Relaxed structures from a DFT study of Cl on O's site in amorphous Ga-Zn oxide (Ga:Zn = 1:1)

They can include metastable forms and reference structures, such as a clean host or a free molecule. Learned potentials proposed many of the starting structures, and made any amorphous part.

A periodic cell (ClGa36O89Zn36, charge +1), relaxed in r2SCAN:
162
Lattice="12.65 0 0 0 12.65 0 0 0 12.65" pbc="T T T"
O 7.903 7.27 0.07
O 7.213 10.107 0.132
O 5.391 3.472 0.177
O 10.161 9.373 0.442
Zn 10.785 0.085 0.52
O 5.615 0.494 0.499
Ga 6.543 8.433 0.573
O 11.184 6.622 0.704
Ga 3.921 12.346 0.713
Ga 9.167 3.057 0.881
O 4.269 10.544 0.915
O 10.671 1.978 1.026
Ga 3.956 4.29 0.985
Zn 7.046 11.872 1.001
O 2.585 3.039 1.147
Zn 9.558 7.62 1.05
Ga 6.122 2.136 1.191
Zn 2.561 9.493 1.169
O 1.175 5.894 1.282
Zn 11.731 9.918 1.277
O 0.929 10.636 1.265
O 9.475 4.638 1.678
O 7.843 2.172 1.856
Ga 12.088 5.645 1.966
O 4.012 5.711 2.102
O 11.374 11.877 2.127
O 0.631 1.206 2.28
O 3.338 0.293 2.372
O 6.168 8.376 2.385
Ga 2.397 1.845 2.528
Ga 11.712 2.239 2.483
Ga 2.365 6.454 2.534
Ga 0.553 12.005 2.46
O 2.392 8.286 2.666
O 5.202 2.466 2.795
O 12.319 3.954 2.76
O 6.453 11.932 2.911
Zn 5.508 6.647 2.978
O 9.129 7.265 2.958
Ga 8.578 5.414 3.051
O 11.693 9.241 3.139
Zn 5.293 10.136 3.099
O 6.726 5.137 3.18
Zn 5.048 0.53 3.369
O 11.85 6.46 3.647
O 8.826 10.102 3.555
Zn 10.444 11.011 3.553
Zn 8.473 1.884 3.759
Zn 0.903 9.285 3.762
Ga 10.681 7.882 3.87
Zn 7.712 8.548 3.893
Ga 6.015 3.627 4.018
O 10.674 2.216 4.055
O 1.048 11.267 4.061
O 9.086 0.133 4.192
O 2.268 2.487 4.218
Zn 1.037 3.918 4.237
O 2 5.639 4.16
O 3.745 10.288 4.234
Ga 7.717 11.42 4.288
O 9.248 4.842 4.642
Zn 3.369 8.491 4.637
Zn 10.964 4.154 4.707
O 6.501 9.939 4.698
O 4.63 6.974 4.774
O 7.274 2.755 5.015
O 4.359 0.729 5.177
O 4.609 3.847 5.231
Zn 0.484 6.497 5.207
Ga 10.644 0.802 5.318
O 1.529 8.261 5.311
O 11.162 11.604 5.289
Zn 3.508 5.455 5.375
O 7.511 7.302 5.361
Ga 3.574 2.356 5.516
Zn 3.399 11.559 5.569
O 12.549 4.443 5.697
O 10.589 8.352 5.653
Ga 0.36 11.803 5.689
O 12.507 1.039 5.968
Zn 8.442 5.801 6.095
Ga 5.93 6.953 6.146
O 7.331 12.05 6.1
Zn 5.723 0.329 6.495
Zn 6.174 10.021 6.527
Zn 10.841 10.085 6.596
O 1.952 12.28 6.649
O 9.662 1.242 6.859
Zn 7.101 3.347 6.896
O 6.595 5.345 7.034
O 2.601 2.519 7.126
O 0.164 10.412 7.089
O 4.736 11.289 7.094
Ga 1.198 1.259 7.235
O 3.121 5.645 7.238
O 12.573 6.837 7.152
Ga 10.796 7.342 7.208
Zn 1.003 8.552 7.151
Ga 8.709 12.37 7.235
O 5.168 8.128 7.331
O 9.845 5.822 7.353
O 5.935 1.931 7.518
Zn 12.601 4.862 7.563
O 9.574 10.904 7.724
Ga 2.958 4.101 8.248
Zn 3.469 7.297 8.227
O 7.101 9.797 8.164
Zn 10.1 2.291 8.434
O 10.406 8.589 8.466
Ga 1.008 11.239 8.574
O 8.446 3.457 8.719
O 2.137 8.595 8.669
O 0.469 0.452 8.795
O 11.349 3.807 8.84
Ga 8.777 9.5 8.844
O 1.269 4.241 8.883
Zn 5.93 5.395 8.861
Ga 4.34 11.143 8.866
Zn 9.771 5.009 9.052
Ga 6.031 8.525 9.075
Ga 5.897 1.37 9.212
O 4.492 4.131 9.231
O 2.622 11.549 9.357
Cl 7.764 12.645 9.395
O 4.955 6.948 9.606
O 7.699 7.974 9.749
O 4.862 0.042 9.759
O 10.443 1.131 9.916
O 4.914 9.764 9.916
O 0.331 10.289 10.018
Ga 0.039 3.726 10.149
Zn 11.262 9.395 10.134
Zn 3.067 0.518 10.344
Ga 12.131 0.73 10.395
Ga 1.421 8.607 10.43
O 9.496 10.145 10.448
O 6.192 2.529 10.547
Ga 7.728 3.543 10.452
O 7.07 5.244 10.517
O 9.842 6.051 10.696
O 3.135 2.368 10.78
O 2.384 7.06 10.948
O 12.323 7.926 10.872
Ga 4.57 3.46 10.998
Ga 8.119 6.706 10.979
O 0.3 2.222 11.124
Zn 9.104 0.894 11.226
Ga 4.157 6.752 11.258
O 12.588 5.019 11.424
Ga 11.455 6.468 11.532
Zn 4.26 9.734 11.704
O 8.726 2.76 11.759
O 2.284 9.609 11.818
O 12.09 12.24 11.816
O 3.658 5.028 11.895
Zn 1.107 11.216 11.883
Zn 1.617 5.717 12.048
O 2.496 0.085 12.242
Zn 1.872 2.071 12.232
Ga 8.947 10.369 12.153
O 4.985 7.967 12.345
O 8.896 12.217 12.627

A periodic cell (ClGa36O89Zn36, charge +1), relaxed in HSE06:
162
Lattice="12.65 0 0 0 12.65 0 0 0 12.65" pbc="T T T"
O 5.388 3.47 0.143
O 7.913 7.288 0.079
O 7.227 10.104 0.133
O 10.174 9.37 0.44
Zn 10.799 0.073 0.531
O 5.621 0.471 0.487
Ga 6.55 8.439 0.575
O 11.184 6.601 0.716
Ga 3.922 12.334 0.701
O 4.268 10.543 0.897
Ga 9.156 3.035 0.953
Ga 3.954 4.27 0.966
Zn 7.055 11.857 1.004
O 10.655 1.955 1.072
Ga 6.118 2.123 1.125
O 2.574 3.035 1.118
Zn 9.569 7.621 1.061
Zn 2.568 9.496 1.173
O 1.173 5.886 1.293
Zn 11.735 9.915 1.298
O 0.94 10.638 1.272
O 9.487 4.613 1.732
O 7.791 2.187 1.899
Ga 12.089 5.635 1.976
O 4.007 5.678 2.101
O 11.389 11.859 2.137
O 3.328 0.29 2.348
O 0.637 1.198 2.312
O 6.178 8.381 2.385
Ga 2.404 1.849 2.503
Ga 11.72 2.229 2.503
Ga 2.368 6.436 2.536
Ga 0.562 11.997 2.471
O 5.108 2.475 2.684
O 2.395 8.266 2.661
O 12.323 3.943 2.757
O 6.46 11.932 2.92
Zn 5.499 6.658 2.954
O 9.148 7.257 2.974
O 6.724 5.149 3.117
Ga 8.584 5.418 3.078
O 11.698 9.228 3.148
Zn 5.324 10.125 3.129
Zn 5.04 0.533 3.333
O 8.832 10.109 3.553
Zn 10.454 11.015 3.579
O 11.853 6.451 3.653
Zn 8.466 1.845 3.779
Ga 5.985 3.615 3.834
Zn 0.905 9.276 3.764
Ga 10.695 7.874 3.884
Zn 7.739 8.546 3.913
O 10.687 2.205 4.073
O 1.055 11.256 4.068
O 9.108 0.118 4.221
O 2.309 2.534 4.178
Zn 1.025 3.921 4.236
O 2.016 5.63 4.166
O 3.766 10.265 4.241
Ga 7.729 11.418 4.295
Zn 3.352 8.475 4.627
Zn 10.941 4.136 4.724
O 9.217 4.818 4.669
O 6.533 9.934 4.719
O 4.634 6.966 4.764
O 7.163 2.721 4.885
O 4.359 0.723 5.143
O 4.679 3.806 5.239
Zn 0.487 6.487 5.211
Ga 10.677 0.805 5.344
O 1.524 8.254 5.316
O 11.184 11.606 5.308
Zn 3.534 5.434 5.361
O 7.511 7.265 5.352
Ga 3.563 2.333 5.499
Zn 3.406 11.549 5.559
O 12.538 4.443 5.692
O 10.588 8.357 5.657
Ga 0.378 11.799 5.694
O 12.538 1.036 5.961
Zn 8.421 5.76 6.139
Ga 5.924 6.984 6.135
O 7.337 12.07 6.095
Zn 5.708 0.305 6.482
Zn 6.188 10.029 6.544
Zn 6.49 3.457 6.573
Zn 10.856 10.092 6.628
O 1.968 12.284 6.638
O 9.708 1.234 6.879
O 6.531 5.364 7.034
O 2.596 2.525 7.102
O 12.554 6.836 7.146
O 0.187 10.419 7.101
O 4.738 11.28 7.086
Ga 1.21 1.246 7.24
O 3.149 5.638 7.216
Ga 10.782 7.347 7.209
Zn 0.993 8.542 7.159
Ga 8.72 12.39 7.219
O 5.179 8.139 7.335
O 9.808 5.861 7.401
O 5.818 1.929 7.484
Zn 12.6 4.862 7.561
O 9.556 10.914 7.716
Ga 2.965 4.108 8.235
Zn 3.484 7.291 8.226
O 7.11 9.799 8.178
O 10.421 8.623 8.447
Zn 10.066 2.305 8.478
Ga 1.016 11.239 8.59
O 2.126 8.56 8.676
O 0.478 0.449 8.797
O 11.39 3.814 8.825
Ga 8.786 9.515 8.848
O 8.555 3.488 8.935
O 1.295 4.267 8.88
Zn 5.966 5.404 8.912
Ga 4.358 11.154 8.86
Zn 9.802 5.009 9.093
Ga 6.039 8.534 9.083
Ga 5.907 1.414 9.187
O 4.502 4.139 9.207
O 2.64 11.553 9.337
Cl 7.765 0.046 9.359
O 4.957 6.96 9.611
O 4.887 0.063 9.716
O 7.701 7.969 9.746
O 10.446 1.125 9.945
O 4.924 9.778 9.911
O 0.341 10.289 10.022
Ga 0.06 3.744 10.134
Zn 11.271 9.389 10.132
Zn 3.106 0.517 10.335
Ga 12.136 0.741 10.398
Ga 1.426 8.602 10.438
O 6.186 2.556 10.526
O 9.499 10.137 10.454
Ga 7.733 3.567 10.554
O 7.052 5.265 10.588
O 3.143 2.374 10.75
O 9.851 6.091 10.72
O 12.332 7.931 10.89
Ga 4.564 3.472 10.973
Ga 8.126 6.722 10.993
O 2.398 7.074 10.98
O 0.308 2.238 11.101
Zn 9.091 0.905 11.236
Ga 4.167 6.754 11.263
O 12.599 5.033 11.409
Ga 11.464 6.474 11.547
Zn 4.256 9.722 11.695
O 2.285 9.609 11.817
O 12.117 12.264 11.825
O 8.64 2.713 11.874
O 3.666 5.03 11.886
Zn 1.119 11.219 11.888
Zn 1.619 5.724 12.056
O 2.519 0.089 12.22
Zn 1.882 2.068 12.197
Ga 8.959 10.365 12.159
O 5.001 7.965 12.344
O 8.913 12.207 12.629

A periodic cell (Ga36O90Zn36), relaxed in r2SCAN:
162
Lattice="12.65 0 0 0 12.65 0 0 0 12.65" pbc="T T T"
O 5.403 3.459 0.136
O 7.882 7.191 0.085
O 7.183 10.03 0.156
Zn 10.673 0.155 0.399
O 10.174 9.224 0.363
O 5.627 0.492 0.483
Ga 6.519 8.35 0.589
O 11.188 6.583 0.696
Ga 3.941 12.333 0.72
Ga 9.248 3.153 0.806
Ga 3.949 4.259 0.942
O 4.276 10.524 0.939
Zn 7.068 11.875 0.936
O 10.684 1.984 1.036
O 2.593 2.994 1.126
Zn 9.538 7.498 1.072
Ga 6.169 2.14 1.153
Zn 2.547 9.483 1.164
Zn 11.693 9.884 1.243
O 0.905 10.608 1.237
O 1.145 5.861 1.295
O 7.901 2.23 1.758
O 9.633 4.598 1.869
Ga 12.039 5.599 1.991
O 11.304 11.832 1.995
O 4.001 5.66 2.098
O 0.606 1.173 2.29
O 3.366 0.295 2.37
O 6.151 8.332 2.398
Ga 0.467 11.977 2.41
Ga 2.369 1.811 2.515
Ga 11.701 2.235 2.496
Ga 2.353 6.419 2.529
O 2.387 8.258 2.652
O 5.27 2.461 2.77
O 12.358 3.927 2.792
O 6.473 11.924 2.868
Zn 5.496 6.599 2.981
O 9.125 7.262 2.993
Ga 8.617 5.402 3.144
O 11.677 9.243 3.116
Zn 5.276 10.148 3.064
O 6.762 5.13 3.203
Zn 5.085 0.541 3.35
Zn 10.409 11.072 3.506
O 8.83 10.089 3.582
Zn 8.499 1.897 3.671
O 11.829 6.466 3.66
Zn 0.888 9.285 3.745
Ga 10.674 7.909 3.899
Zn 7.689 8.546 3.893
Ga 6.047 3.61 4.028
O 0.997 11.27 4.018
O 9.08 0.133 4.123
O 10.664 2.211 4.072
O 2.27 2.468 4.203
O 2.002 5.639 4.176
O 3.721 10.284 4.211
Zn 1.053 3.909 4.266
Ga 7.713 11.428 4.287
Zn 3.359 8.482 4.609
Zn 10.962 4.117 4.746
O 6.475 9.947 4.668
O 9.268 4.868 4.752
O 4.626 6.967 4.771
O 7.315 2.73 4.996
O 4.385 0.724 5.161
O 4.612 3.833 5.201
Zn 0.47 6.498 5.212
Ga 10.584 0.794 5.345
O 1.515 8.267 5.299
O 11.149 11.619 5.256
Zn 3.517 5.441 5.386
O 7.524 7.333 5.395
Ga 3.583 2.343 5.496
Zn 3.428 11.553 5.567
O 12.557 4.456 5.715
O 10.607 8.401 5.686
Ga 0.352 11.821 5.662
O 12.493 1.04 5.976
Ga 5.929 6.952 6.141
O 7.336 12.041 6.091
Zn 8.429 5.821 6.181
Zn 5.734 0.356 6.513
Zn 6.22 10.053 6.508
Zn 10.799 10.172 6.6
O 1.957 12.285 6.618
O 9.614 1.255 6.851
Zn 7.2 3.254 6.925
O 6.587 5.328 6.995
O 2.613 2.524 7.101
Zn 0.996 8.587 7.138
O 0.162 10.447 7.086
O 4.756 11.285 7.079
Ga 1.204 1.274 7.218
O 3.145 5.628 7.25
O 12.569 6.857 7.173
Ga 10.803 7.401 7.251
O 5.179 8.12 7.339
O 9.827 5.911 7.438
Ga 8.572 12.454 7.397
O 6 1.89 7.597
Zn 12.605 4.873 7.582
O 9.54 10.973 7.754
Zn 3.482 7.295 8.224
O 7.083 9.812 8.176
Ga 2.983 4.079 8.261
Zn 10.056 2.244 8.483
O 10.405 8.658 8.516
Ga 1.094 11.286 8.538
O 8.469 3.479 8.674
O 2.138 8.588 8.654
O 0.537 0.48 8.797
O 11.354 3.781 8.841
Zn 5.948 5.365 8.82
Ga 8.768 9.562 8.843
O 1.284 4.218 8.877
Ga 4.448 11.132 8.869
O 7.889 0.255 9.068
Zn 9.8 4.993 9.091
Ga 6.042 8.505 9.086
O 4.515 4.132 9.245
Ga 6.301 1.155 9.252
O 2.724 11.586 9.309
O 4.971 6.927 9.6
O 5.078 12.602 9.806
O 10.467 0.999 9.868
O 7.716 8.086 9.853
O 4.903 9.712 9.925
O 0.387 10.344 9.985
Ga 0.037 3.74 10.149
Zn 11.3 9.487 10.104
Zn 3.27 0.491 10.335
Ga 12.167 0.745 10.386
O 7.097 5.257 10.434
Ga 1.445 8.623 10.423
O 9.476 10.367 10.444
O 6.327 2.456 10.546
Ga 7.809 3.543 10.46
Zn 9.138 12.437 10.477
O 9.88 6.177 10.644
O 3.208 2.325 10.762
Ga 4.68 3.367 10.947
O 2.381 7.064 10.947
O 12.33 8.017 10.902
Ga 8.128 6.696 10.964
O 0.316 2.241 11.126
Ga 4.153 6.707 11.238
O 12.602 5.079 11.37
Ga 11.473 6.525 11.521
O 9.049 3.266 11.689
Zn 4.277 9.705 11.721
O 2.303 9.621 11.811
O 12.095 12.247 11.801
O 3.634 4.999 11.876
Zn 1.12 11.233 11.87
Zn 1.628 5.712 12.065
O 2.544 0.06 12.213
Zn 1.92 2.038 12.181
Ga 8.918 10.247 12.22
O 4.963 7.919 12.354
O 8.866 12.122 12.493

A periodic cell (Ga36O90Zn36), relaxed in HSE06:
162
Lattice="12.65 0 0 0 12.65 0 0 0 12.65" pbc="T T T"
O 5.394 3.449 0.133
O 7.883 7.197 0.079
O 7.194 10.027 0.165
Zn 10.677 0.157 0.402
O 10.175 9.222 0.363
O 5.63 0.492 0.492
Ga 6.523 8.352 0.59
O 11.182 6.555 0.688
Ga 3.944 12.336 0.718
Ga 9.241 3.148 0.814
Ga 3.946 4.257 0.935
O 4.269 10.533 0.922
Zn 7.067 11.87 0.935
O 10.679 1.985 1.046
Ga 6.17 2.142 1.15
O 2.592 2.993 1.122
Zn 9.542 7.492 1.067
Zn 2.547 9.498 1.168
O 0.903 10.617 1.242
O 1.15 5.867 1.298
Zn 11.685 9.885 1.26
O 7.898 2.215 1.755
O 9.602 4.591 1.874
Ga 12.052 5.611 1.992
O 11.301 11.829 2
O 3.999 5.659 2.088
O 0.601 1.171 2.295
O 3.367 0.309 2.358
O 6.154 8.328 2.396
Ga 0.458 11.976 2.414
Ga 2.361 1.812 2.507
Ga 11.701 2.238 2.496
Ga 2.358 6.422 2.527
O 2.383 8.256 2.649
O 5.282 2.464 2.766
O 12.348 3.932 2.783
O 6.473 11.924 2.876
Zn 5.493 6.596 2.983
O 9.136 7.262 2.993
O 11.676 9.242 3.123
Zn 5.291 10.145 3.086
O 6.761 5.131 3.21
Ga 8.613 5.408 3.151
Zn 5.082 0.549 3.342
Zn 10.408 11.083 3.521
O 8.832 10.098 3.588
Zn 8.495 1.888 3.67
O 11.838 6.48 3.651
Zn 0.887 9.288 3.748
Ga 10.677 7.91 3.901
Zn 7.696 8.553 3.896
Ga 6.046 3.611 4.025
O 0.985 11.274 4.02
O 9.084 0.134 4.137
O 10.678 2.201 4.076
O 2.269 2.479 4.188
O 2.008 5.643 4.171
O 3.731 10.276 4.222
Zn 1.048 3.921 4.253
Ga 7.716 11.431 4.29
Zn 3.348 8.477 4.611
Zn 10.955 4.107 4.74
O 6.49 9.953 4.678
O 9.273 4.883 4.753
O 4.626 6.964 4.778
O 7.317 2.741 4.989
O 4.388 0.731 5.157
O 4.607 3.822 5.192
Zn 0.47 6.5 5.208
O 1.51 8.269 5.303
O 11.155 11.625 5.266
Ga 10.591 0.795 5.356
Zn 3.522 5.436 5.384
O 7.51 7.33 5.386
Ga 3.572 2.339 5.483
Zn 3.439 11.556 5.57
O 12.552 4.461 5.704
O 10.605 8.403 5.684
Ga 0.354 11.825 5.666
O 12.496 1.036 5.988
Ga 5.928 6.951 6.144
O 7.339 12.05 6.092
Zn 8.425 5.832 6.177
Zn 5.733 0.36 6.51
Zn 6.231 10.069 6.517
Zn 10.802 10.178 6.609
O 1.96 12.289 6.601
O 9.623 1.246 6.857
Zn 7.174 3.257 6.92
O 6.582 5.33 6.998
O 2.613 2.517 7.093
Zn 0.987 8.583 7.142
O 0.171 10.455 7.093
O 4.763 11.289 7.082
Ga 1.212 1.262 7.219
O 3.148 5.62 7.248
O 12.555 6.857 7.166
Ga 10.796 7.406 7.246
O 9.802 5.939 7.449
O 5.184 8.105 7.35
Ga 8.573 12.454 7.399
O 6.006 1.882 7.605
Zn 12.604 4.872 7.571
O 9.53 10.97 7.755
Zn 3.487 7.287 8.233
O 7.092 9.792 8.174
Ga 2.982 4.073 8.251
Zn 10.05 2.244 8.491
O 10.407 8.668 8.506
Ga 1.084 11.283 8.554
O 8.47 3.477 8.689
O 2.123 8.563 8.662
O 0.541 0.475 8.797
O 11.354 3.79 8.835
Zn 5.941 5.367 8.829
Ga 8.77 9.559 8.847
O 1.284 4.207 8.859
Ga 4.447 11.132 8.866
O 7.889 0.251 9.068
Zn 9.796 4.994 9.083
Ga 6.043 8.505 9.089
O 4.506 4.131 9.243
Ga 6.308 1.153 9.257
O 2.724 11.588 9.29
O 4.972 6.929 9.611
O 5.08 12.601 9.795
O 10.472 0.994 9.868
O 7.714 8.082 9.855
O 4.908 9.718 9.917
O 0.385 10.336 9.99
Ga 0.04 3.746 10.133
Zn 11.301 9.47 10.102
Zn 3.283 0.485 10.336
Ga 12.169 0.753 10.383
O 7.104 5.258 10.432
Ga 1.441 8.616 10.429
O 9.474 10.355 10.447
O 6.322 2.462 10.538
Ga 7.806 3.544 10.466
Zn 9.144 12.426 10.47
O 9.877 6.175 10.644
O 3.213 2.322 10.756
Ga 4.676 3.366 10.942
O 12.329 8.004 10.903
Ga 8.128 6.696 10.964
O 2.39 7.072 10.969
O 0.319 2.25 11.107
Ga 4.157 6.709 11.247
O 12.612 5.083 11.351
Ga 11.47 6.513 11.516
O 9.027 3.263 11.704
Zn 4.267 9.695 11.713
O 2.295 9.618 11.81
O 12.106 12.263 11.8
O 3.643 5.002 11.876
Zn 1.124 11.237 11.878
Zn 1.627 5.714 12.065
O 2.555 0.064 12.208
Zn 1.923 2.04 12.167
Ga 8.923 10.244 12.222
O 4.973 7.921 12.352
O 8.876 12.113 12.488

A periodic cell (Ga36O90Zn36), relaxed in r2SCAN:
162
Lattice="12.65 0 0 0 12.65 0 0 0 12.65" pbc="T T T"
O 5.408 3.43 0.134
O 7.907 7.245 0.058
O 7.214 10.078 0.147
Zn 10.734 0.103 0.427
O 10.151 9.344 0.449
O 5.626 0.461 0.503
Ga 6.546 8.401 0.58
O 11.2 6.596 0.691
Ga 3.934 12.315 0.71
Ga 9.164 2.99 0.785
Ga 3.973 4.252 0.947
O 4.273 10.513 0.912
O 10.689 1.963 1.014
Zn 9.566 7.582 1.037
Zn 7.071 11.861 1.002
O 2.6 3 1.114
Ga 6.141 2.111 1.167
Zn 2.558 9.482 1.17
Zn 11.73 9.918 1.246
O 0.931 10.63 1.249
O 1.195 5.865 1.268
O 9.417 4.595 1.588
O 7.862 2.121 1.819
Ga 12.114 5.64 1.963
O 4.029 5.668 2.085
O 11.343 11.868 2.056
O 0.624 1.192 2.279
O 3.351 0.278 2.362
O 6.18 8.355 2.397
Ga 0.514 11.994 2.437
Ga 2.393 1.821 2.506
Ga 11.699 2.22 2.485
Ga 2.389 6.427 2.518
O 2.401 8.26 2.656
O 5.226 2.45 2.774
O 12.303 3.944 2.766
O 9.142 7.235 2.942
O 6.476 11.905 2.926
Ga 8.593 5.373 3.002
Zn 5.517 6.62 2.975
O 11.697 9.243 3.108
Zn 5.327 10.13 3.126
O 6.738 5.116 3.173
Zn 5.067 0.515 3.352
Zn 10.437 11.029 3.517
O 11.87 6.481 3.628
O 8.838 10.087 3.595
Zn 8.481 1.879 3.731
Zn 0.897 9.277 3.754
Ga 10.682 7.895 3.856
Zn 7.727 8.534 3.901
Ga 6.026 3.606 4.013
O 1.023 11.262 4.038
O 10.675 2.179 4.066
O 2.01 5.626 4.148
O 9.08 0.121 4.162
O 2.274 2.474 4.194
Zn 1.043 3.905 4.231
O 3.75 10.277 4.221
Ga 7.741 11.418 4.356
O 9.267 4.813 4.598
Zn 3.373 8.479 4.621
Zn 10.969 4.097 4.721
O 6.521 9.931 4.732
O 4.64 6.962 4.769
O 7.284 2.734 5.006
O 4.373 0.713 5.161
O 4.608 3.828 5.208
Zn 0.489 6.493 5.192
O 1.534 8.259 5.3
O 11.152 11.585 5.272
Ga 10.579 0.759 5.356
Zn 3.518 5.44 5.368
O 7.529 7.276 5.351
Ga 3.578 2.334 5.5
O 10.59 8.387 5.634
Zn 3.424 11.538 5.578
O 12.556 4.442 5.689
Ga 0.348 11.794 5.678
O 12.489 1.016 5.982
Zn 8.437 5.738 6.061
Ga 5.949 6.938 6.141
O 7.375 12.043 6.183
Zn 5.747 0.335 6.483
Zn 6.256 10.071 6.566
Zn 10.784 10.141 6.629
O 1.957 12.264 6.627
O 9.623 1.245 6.865
Zn 7.115 3.266 6.925
O 6.604 5.312 7.006
O 2.597 2.514 7.099
O 12.562 6.843 7.132
Zn 0.992 8.561 7.141
O 0.162 10.418 7.092
O 4.75 11.271 7.085
Ga 1.202 1.247 7.222
O 3.119 5.631 7.223
Ga 10.784 7.363 7.175
O 9.839 5.842 7.325
O 5.205 8.1 7.342
Ga 8.597 12.475 7.541
O 5.924 1.889 7.566
Zn 12.611 4.874 7.557
O 9.539 10.964 7.783
Ga 2.971 4.082 8.235
Zn 3.496 7.274 8.225
O 7.073 9.85 8.255
Zn 10.105 2.289 8.42
O 10.41 8.626 8.429
O 2.144 8.559 8.649
Ga 1.076 11.25 8.55
O 8.465 3.487 8.678
O 0.526 0.446 8.796
O 11.356 3.818 8.826
Zn 5.971 5.354 8.844
O 1.279 4.228 8.867
Ga 8.782 9.546 8.857
Ga 4.424 11.097 8.87
Zn 9.772 5.019 9.023
Ga 6.047 8.483 9.086
O 7.897 0.395 9.178
Ga 6.222 1.147 9.215
O 4.489 4.16 9.229
O 2.704 11.557 9.323
O 4.985 6.902 9.604
O 7.725 7.947 9.733
O 10.482 1.072 9.842
O 5.049 12.569 9.806
O 4.874 9.669 9.918
O 0.38 10.289 9.988
Ga 0.043 3.717 10.131
Zn 11.296 9.414 10.091
Zn 3.246 0.485 10.322
Ga 12.151 0.718 10.375
Ga 7.758 3.484 10.426
Ga 1.444 8.592 10.415
O 6.227 2.467 10.479
O 7.102 5.198 10.51
O 9.522 10.137 10.461
O 3.169 2.325 10.736
O 9.865 6.053 10.677
Zn 8.927 0.654 10.865
Ga 4.628 3.383 10.933
O 2.403 7.046 10.942
O 12.334 7.934 10.854
Ga 8.131 6.674 10.967
O 0.308 2.219 11.112
Ga 4.176 6.707 11.246
O 12.608 5.02 11.399
Ga 11.476 6.467 11.515
O 8.756 2.629 11.676
Zn 4.264 9.692 11.715
O 2.286 9.589 11.816
O 12.115 12.231 11.8
O 3.66 4.989 11.873
Zn 1.133 11.213 11.859
Zn 1.647 5.68 12.03
O 2.542 0.058 12.205
Zn 1.904 2.03 12.178
Ga 8.943 10.339 12.157
O 4.992 7.92 12.356
O 8.87 12.204 12.519
